Relaxed structures from a DFT study of the aqueous cleavage of the Si-P bond of SiH2(OH)-PH2 (a cluster model of phosphorus-doped silicon) by HF; 3 further explicit waters

They can include metastable forms and fragments. Learned potentials proposed many of the starting structures.

The reactants' complex (1 F, 12 H, 4 O, 1 P and 1 Si atoms, singlet), relaxed in B3LYP-D4 in a continuum of water:
19
pbc="F F F"
O -0.439 -1.541 0.367
Si 0.914 -1.412 1.314
P 1.942 0.571 0.919
F -0.538 1.599 -2.442
O -2.42 0.34 0.794
O -0.848 2.277 -0.161
O -0.159 -1.102 -2.238
H -1.779 -0.406 0.711
H 1.823 -2.563 1.08
H 0.446 -1.421 2.719
H 2.98 0.361 1.867
H 2.689 0.126 -0.204
H -0.327 -1.414 -0.622
H -2.631 0.394 1.739
H -1.469 1.607 0.249
H -0.671 1.905 -1.46
H 0.006 2.129 0.291
H -0.253 -0.133 -2.37
H 0.734 -1.315 -2.552

The products' complex (1 F, 12 H, 4 O, 1 P and 1 Si atoms, singlet), relaxed in B3LYP-D4 in a continuum of water:
19
pbc="F F F"
O -0.137 1.065 1.289
Si 1.475 1.28 1.343
P 1.584 0.164 -2.677
F 2.22 -0.167 1.286
O -2.444 -1.712 -0.155
O -1.363 0.665 -0.978
O -1.505 -1.144 2.375
H -0.963 -0.367 2.115
H 1.975 2.032 0.176
H 1.832 1.866 2.646
H 2.359 1.275 -3.097
H 2.596 -0.407 -1.864
H 1.858 -0.635 -3.818
H -0.605 0.95 0.396
H -2.166 -1.597 0.787
H -1.795 -0.207 -0.79
H -0.643 0.469 -1.609
H -0.866 -1.794 2.708
H -3.413 -1.736 -0.133

An intermediate (1 F, 12 H, 4 O, 1 P and 1 Si atoms, singlet), relaxed in B3LYP-D4 in a continuum of water:
19
pbc="F F F"
O 0.062 1.655 -0.711
Si 1.486 1.173 0.15
P 1.201 -0.348 1.835
F 1.537 -0.217 -0.997
O -1.822 -0.049 -0.991
O -0.302 -1.813 -2.057
O -2.089 -0.939 1.413
H 0.487 -1.303 -1.752
H 2.826 1.578 -0.369
H 1.335 2.353 1.126
H 1.913 0.303 2.872
H 2.178 -1.33 1.54
H -0.306 2.481 -0.36
H -1.098 0.682 -0.898
H -1.998 -0.388 -0.04
H -1.338 -0.809 -1.483
H -0.263 -1.803 -3.026
H -2.638 -0.387 1.994
H -1.171 -0.838 1.754

An intermediate (1 F, 12 H, 4 O, 1 P and 1 Si atoms, singlet), relaxed in B3LYP-D4 in a continuum of water:
19
pbc="F F F"
O -0.108 -1.01 0.87
Si -1.489 -1.825 -0.517
P -1.225 0.074 -1.745
F -2.629 -2.562 -1.544
O 2.385 -0.502 -0.024
O -0.672 1.58 1.569
O 1.719 2.143 0.215
H 0.822 -0.905 0.526
H -2.387 -1.727 0.653
H -0.486 -2.91 -0.567
H -1.416 -0.527 -3.017
H 0.192 0.048 -1.799
H 2.251 0.479 0.01
H 2.454 -0.713 -0.968
H -0.355 -0.114 1.21
H -1.472 1.906 1.124
H -0.772 1.842 2.498
H 2.3 2.679 0.776
H 0.886 2.044 0.729
